Relaxed crystal structures

Y4Bi3S (R-3m), relaxed in r2SCAN+rVV10:
{"group": "R-3m", "cell": {"a": 4.313, "c": 42.286}, "sites": [["S", "3a", 0, 0, 0], ["Y", "6c", 0, 0, 0.1225], ["Y", "6c", 0, 0, 0.3681], ["Bi", "6c", 0, 0, 0.2547], ["Bi", "3b", 0, 0, 0.5]]}

Zr5Bi3S (P63/mcm), relaxed in r2SCAN+rVV10:
{"group": "P6_3/mcm", "cell": {"a": 8.585, "c": 6.171}, "sites": [["Zr", "4d", "1/3", "2/3", 0], ["Zr", "6g", 0.2451, 0, 0.25], ["Bi", "6g", 0.6013, 0, 0.25], ["S", "2b", 0, 0, 0]]}

La4NiBi3S (R3m), relaxed in r2SCAN+rVV10:
{"group": "R3m", "cell": {"a": 4.574, "c": 44.736}, "sites": [["S", "3a", 0, 0, 0], ["La", "3a", 0, 0, 0.1201], ["La", "3a", 0, 0, 0.3683], ["La", "3a", 0, 0, 0.6321], ["La", "3a", 0, 0, 0.8788], ["Bi", "3a", 0, 0, 0.2556], ["Bi", "3a", 0, 0, 0.4992], ["Bi", "3a", 0, 0, 0.7444], ["Ni", "3a", 0, 0, 0.8167]]}

La2Y2NiBi3S (R3m), relaxed in r2SCAN+rVV10:
{"group": "R3m", "cell": {"a": 4.476, "c": 43.481}, "sites": [["S", "3a", 0, 0, 0], ["Y", "3a", 0, 0, 0.1217], ["La", "3a", 0, 0, 0.3698], ["La", "3a", 0, 0, 0.6303], ["Y", "3a", 0, 0, 0.8774], ["Bi", "3a", 0, 0, 0.2512], ["Bi", "3a", 0, 0, 0.4997], ["Bi", "3a", 0, 0, 0.7485], ["Ni", "3a", 0, 0, 0.8135]]}

SrLaY2NiBi3S (R3m), relaxed in r2SCAN+rVV10:
{"group": "R3m", "cell": {"a": 4.506, "c": 43.836}, "sites": [["S", "3a", 0, 0, 0], ["Y", "3a", 0, 0, 0.1244], ["Sr", "3a", 0, 0, 0.3742], ["La", "3a", 0, 0, 0.6313], ["Y", "3a", 0, 0, 0.8794], ["Bi", "3a", 0, 0, 0.2535], ["Bi", "3a", 0, 0, 0.5026], ["Bi", "3a", 0, 0, 0.753], ["Ni", "3a", 0, 0, 0.8169]]}

SrLa2Y4NiBi5S2 (R3m), relaxed in r2SCAN+rVV10:
{"group": "R3m", "cell": {"a": 4.451, "c": 75.4}, "sites": [["Sr", "3a", 0, 0, 0], ["S", "3a", 0, 0, 0.3554], ["S", "3a", 0, 0, 0.6446], ["La", "3a", 0, 0, 0.7103], ["La", "3a", 0, 0, 0.2897], ["Bi", "3a", 0, 0, 0.0696], ["Bi", "3a", 0, 0, 0.784], ["Bi", "3a", 0, 0, 0.4998], ["Bi", "3a", 0, 0, 0.2157], ["Bi", "3a", 0, 0, 0.9303], ["Y", "3a", 0, 0, 0.4269], ["Y", "3a", 0, 0, 0.1406], ["Y", "3a", 0, 0, 0.8586], ["Y", "3a", 0, 0, 0.573], ["Ni", "3a", 0, 0, 0.8217]]}

SrLa2Y5NiBi6S2 (R3m), relaxed in r2SCAN+rVV10:
{"group": "R3m", "cell": {"a": 4.449, "c": 86.379}, "sites": [["Sr", "3a", 0, 0, 0], ["S", "3a", 0, 0, 0.6859], ["S", "3a", 0, 0, 0.314], ["La", "3a", 0, 0, 0.3715], ["La", "3a", 0, 0, 0.6285], ["Bi", "3a", 0, 0, 0.0609], ["Bi", "3a", 0, 0, 0.4359], ["Bi", "3a", 0, 0, 0.8121], ["Bi", "3a", 0, 0, 0.1885], ["Bi", "3a", 0, 0, 0.5639], ["Bi", "3a", 0, 0, 0.9391], ["Y", "3a", 0, 0, 0.7484], ["Y", "3a", 0, 0, 0.1229], ["Y", "3a", 0, 0, 0.5012], ["Y", "3a", 0, 0, 0.8763], ["Y", "3a", 0, 0, 0.2514], ["Ni", "3a", 0, 0, 0.469]]}

SrLa2Y5NiBi6S2 (P63mc), relaxed in r2SCAN+rVV10:
{"group": "P6_3mc", "cell": {"a": 4.438, "c": 57.455}, "sites": [["Bi", "2b", "1/3", "2/3", 0], ["Ni", "2a", 0, 0, 0.0126], ["Y", "2b", "1/3", "2/3", 0.5343], ["Bi", "2a", 0, 0, 0.0637], ["Y", "2b", "1/3", "2/3", 0.0957], ["Bi", "2b", "1/3", "2/3", 0.6266], ["Y", "2a", 0, 0, 0.1584], ["Bi", "2b", "1/3", "2/3", 0.1898], ["Y", "2b", "1/3", "2/3", 0.7215], ["Bi", "2a", 0, 0, 0.2531], ["Y", "2b", "1/3", "2/3", 0.2845], ["Bi", "2b", "1/3", "2/3", 0.8162], ["La", "2a", 0, 0, 0.3505], ["S", "2b", "1/3", "2/3", 0.379], ["Sr", "2b", "1/3", "2/3", 0.9078], ["S", "2a", 0, 0, 0.437], ["La", "2b", "1/3", "2/3", 0.4652]]}
